Relaxed crystal structures

TaPt4 (I4/m), relaxed in r2SCAN:
{"group": "I4/m", "cell": {"a": 6.299, "c": 3.923}, "sites": [["Ta", "2a", 0, 0, 0], ["Pt", "8h", 0.2036, 0.398, 0]]}

CoPt4 (I4/mmm), relaxed in r2SCAN:
{"group": "I4/mmm", "cell": {"a": 2.724, "c": 19.577}, "sites": [["Co", "2a", 0, 0, 0], ["Pt", "4e", 0, 0, 0.1977], ["Pt", "4e", 0, 0, 0.4086]]}

Pt4Ag (I4/m), relaxed in r2SCAN:
{"group": "I4/m", "cell": {"a": 6.377, "c": 3.837}, "sites": [["Ag", "2a", 0, 0, 0], ["Pt", "8h", 0.1945, 0.3934, 0]]}
